Relaxed structures: R-3m RbSmO2(10-14) on F-43m ZnS(110)

3 cells of RbSmO2(10-14) on 4 of ZnS(110), with [20-2-1] along [1-10]; the film is strained by +0.2% and −1.4% in the plane and +0.7% along its normal. The learned potential PET-MAD placed the film on the substrate, for up to three pairs of terminations. DFT then relaxed up to 6 Å on each side of the interface, with the rest of the substrate held and the rest of the film rigid, and the same atoms of each slab alone.

The interface (42 O, 21 Rb, 40 S, 21 Sm and 40 Zn atoms), relaxed in r2SCAN+rVV10:
164
Lattice="7.595 0 0 0 10.7409 0 0 0 50.4" pbc="T T F"
S 3.796 4.121 7.279
S 7.593 4.121 7.279
S 3.796 9.491 7.279
S 7.593 9.491 7.279
Zn 1.896 3.067 7.844
Zn 5.693 3.067 7.844
Zn 1.896 8.438 7.844
Zn 5.693 8.438 7.844
Zn 0.002 5.366 9.219
Zn 3.799 5.366 9.219
Zn 0.002 10.737 9.219
Zn 3.799 10.737 9.219
S 1.9 1.343 9.32
S 5.697 1.343 9.32
S 1.9 6.714 9.32
S 5.697 6.714 9.32
Zn 1.9 2.696 11.227
Zn 5.697 2.696 11.227
S 0.001 4.047 11.177
S 3.799 4.047 11.177
Zn 1.9 8.066 11.227
Zn 5.697 8.066 11.227
S 0.001 9.418 11.177
S 3.799 9.418 11.177
Zn 0 0 13.097
Zn 3.798 0 13.097
S 1.899 1.343 13.097
S 5.696 1.343 13.097
Zn 0 5.37 13.097
Zn 3.798 5.37 13.097
S 1.899 6.713 13.097
S 5.696 6.713 13.097
Zn 1.899 2.685 14.996
Zn 5.696 2.685 14.996
S 0 4.028 14.996
S 3.798 4.028 14.996
Zn 1.899 8.056 14.996
Zn 5.696 8.056 14.996
S 0 9.398 14.996
S 3.798 9.398 14.996
Zn 0 0 16.895
Zn 3.798 0 16.895
S 1.899 1.343 16.895
S 5.696 1.343 16.895
Zn 0 5.37 16.895
Zn 3.798 5.37 16.895
S 1.899 6.713 16.895
S 5.696 6.713 16.895
Zn 1.899 2.685 18.794
Zn 5.696 2.685 18.794
S 0 4.028 18.794
S 3.798 4.028 18.794
Zn 1.899 8.056 18.794
Zn 5.696 8.056 18.794
S 0 9.398 18.794
S 3.798 9.398 18.794
Zn 0.013 0.075 20.626
S 5.698 6.656 20.644
Zn 3.81 0.021 20.7
S 1.931 1.389 20.72
S 5.689 1.388 20.7
Zn 0.012 5.329 20.687
S 1.914 6.669 20.67
Zn 3.803 5.294 20.788
S 0.02 9.38 22.442
Zn 1.967 8.111 22.48
Zn 5.679 8.081 22.459
S 0.026 3.909 22.59
S 3.831 9.424 22.603
Zn 2.046 2.663 22.702
Zn 5.581 2.666 22.667
S 3.808 4.148 22.853
Zn 0.065 5.745 23.854
Zn 0.027 0.312 23.958
S 5.805 6.843 24.375
S 1.972 1.247 24.543
S 5.661 1.25 24.48
S 1.835 6.944 24.457
Zn 3.85 10.426 24.747
Zn 3.819 5.836 24.833
O 3.683 9.638 26.513
Rb 6.14 3.928 26.589
O 3.774 5.811 26.787
Rb 6.183 7.808 27.224
Sm 2.266 7.754 27.266
Rb 6.154 0.561 27.406
Sm 2.317 0.672 27.402
Sm 2.314 4.089 27.439
O 3.786 2.382 27.451
O 0.825 5.984 27.65
O 0.77 2.373 27.692
O 0.838 9.508 27.665
O 2.365 7.742 29.573
O 2.292 0.558 29.712
O 2.279 4.185 29.685
Rb 4.635 5.873 29.783
Sm 0.72 5.954 29.94
Sm 0.705 2.373 29.995
Rb 4.563 2.397 30.01
Sm 0.77 9.522 29.973
Rb 4.595 9.519 29.994
O 6.831 0.556 30.233
O 6.821 7.752 30.218
O 6.839 4.168 30.252
O 0.629 2.421 32.364
O 0.629 6.001 32.364
O 0.629 9.582 32.364
Sm 6.741 0.55 32.599
Rb 2.942 0.551 32.601
Rb 2.942 4.132 32.601
Sm 6.741 4.13 32.599
Rb 2.942 7.712 32.601
Sm 6.741 7.71 32.599
O 5.254 2.26 32.834
O 5.254 5.84 32.834
O 5.254 9.421 32.834
O 6.59 0.631 34.995
O 6.59 4.211 34.995
O 6.59 7.792 34.995
Rb 1.308 2.341 35.232
Sm 5.107 2.34 35.23
Rb 1.308 5.922 35.232
Sm 5.107 5.92 35.23
Rb 1.308 9.502 35.232
Sm 5.107 9.501 35.23
O 3.62 0.47 35.465
O 3.62 4.05 35.465
O 3.62 7.63 35.465
O 4.957 2.421 37.626
O 4.957 6.001 37.626
O 4.957 9.582 37.626
Sm 3.473 0.55 37.861
Rb 7.269 0.551 37.863
Sm 3.473 4.13 37.861
Rb 7.269 4.132 37.863
Sm 3.473 7.71 37.861
Rb 7.269 7.712 37.863
O 1.986 2.26 38.096
O 1.986 5.84 38.096
O 1.986 9.421 38.096
O 3.39 0.518 40.139
O 3.39 4.098 40.139
O 3.39 7.678 40.139
Sm 1.956 2.305 40.422
Rb 5.638 2.311 40.416
Sm 1.956 5.885 40.422
Rb 5.638 5.891 40.416
Sm 1.956 9.466 40.422
Rb 5.638 9.471 40.416
O 0.432 0.517 40.635
O 0.432 4.097 40.635
O 0.432 7.678 40.635
O 1.812 2.3 42.678
O 1.812 5.88 42.678
O 1.812 9.461 42.678
Sm 0.248 0.518 42.791
Sm 0.248 4.098 42.791
Sm 0.248 7.679 42.791
O 6.487 2.304 43.047
O 6.487 5.884 43.047
O 6.487 9.464 43.047
Rb 4.087 0.513 43.317
Rb 4.087 4.093 43.317
Rb 4.087 7.674 43.317

The strained slab of R-3m RbSmO2(10-14) alone (42 O, 21 Rb and 21 Sm atoms), relaxed in r2SCAN+rVV10:
84
Lattice="7.595 0 0 0 10.7409 0 0 0 30.24" pbc="T T F"
Rb 6.352 0.571 6.97
Rb 6.352 4.152 6.967
Rb 6.352 7.732 6.967
O 4.023 2.362 7.181
O 4.023 5.942 7.181
O 4.023 9.523 7.181
Sm 2.602 0.572 7.401
Sm 2.602 4.152 7.401
Sm 2.602 7.732 7.401
O 1.004 2.363 7.517
O 1.004 5.943 7.517
O 1.004 9.524 7.517
O 2.417 0.571 9.63
O 2.417 4.152 9.63
O 2.417 7.732 9.63
Sm 0.83 2.362 9.848
Sm 0.83 5.942 9.848
Sm 0.83 9.523 9.848
Rb 4.721 2.356 9.891
Rb 4.721 5.936 9.891
Rb 4.721 9.516 9.891
O 6.946 0.571 10.104
O 6.946 4.152 10.104
O 6.946 7.732 10.104
O 0.754 2.413 12.254
O 0.754 5.994 12.254
O 0.754 9.574 12.254
Rb 3.067 0.543 12.49
Sm 6.866 0.542 12.488
Rb 3.067 4.124 12.49
Sm 6.866 4.122 12.488
Rb 3.067 7.704 12.49
Sm 6.866 7.703 12.488
O 5.379 2.252 12.724
O 5.379 5.832 12.724
O 5.379 9.413 12.724
O 6.715 0.623 14.885
O 6.715 4.203 14.885
O 6.715 7.784 14.885
Rb 1.433 2.334 15.121
Sm 5.232 2.332 15.119
Rb 1.433 5.914 15.121
Sm 5.232 5.912 15.119
Rb 1.433 9.494 15.121
Sm 5.232 9.493 15.119
O 3.745 0.462 15.355
O 3.745 4.042 15.355
O 3.745 7.622 15.355
O 5.082 2.413 17.516
O 5.082 5.994 17.516
O 5.082 9.574 17.516
Sm 3.598 0.542 17.75
Rb 7.394 0.543 17.752
Sm 3.598 4.122 17.75
Rb 7.394 4.124 17.752
Sm 3.598 7.703 17.75
Rb 7.394 7.704 17.752
O 2.111 2.252 17.986
O 2.111 5.832 17.986
O 2.111 9.413 17.986
O 3.515 0.51 20.029
O 3.515 4.09 20.029
O 3.515 7.67 20.029
Sm 2.081 2.297 20.312
Rb 5.763 2.303 20.305
Sm 2.081 5.877 20.312
Rb 5.763 5.883 20.305
Sm 2.081 9.458 20.312
Rb 5.763 9.463 20.305
O 0.557 0.509 20.525
O 0.557 4.089 20.525
O 0.557 7.67 20.525
O 1.937 2.292 22.568
O 1.937 5.872 22.568
O 1.937 9.453 22.568
Sm 0.373 0.51 22.681
Sm 0.373 4.091 22.681
Sm 0.373 7.671 22.681
O 6.612 2.296 22.937
O 6.612 5.876 22.937
O 6.612 9.456 22.937
Rb 4.212 0.505 23.207
Rb 4.212 4.085 23.207
Rb 4.212 7.666 23.207
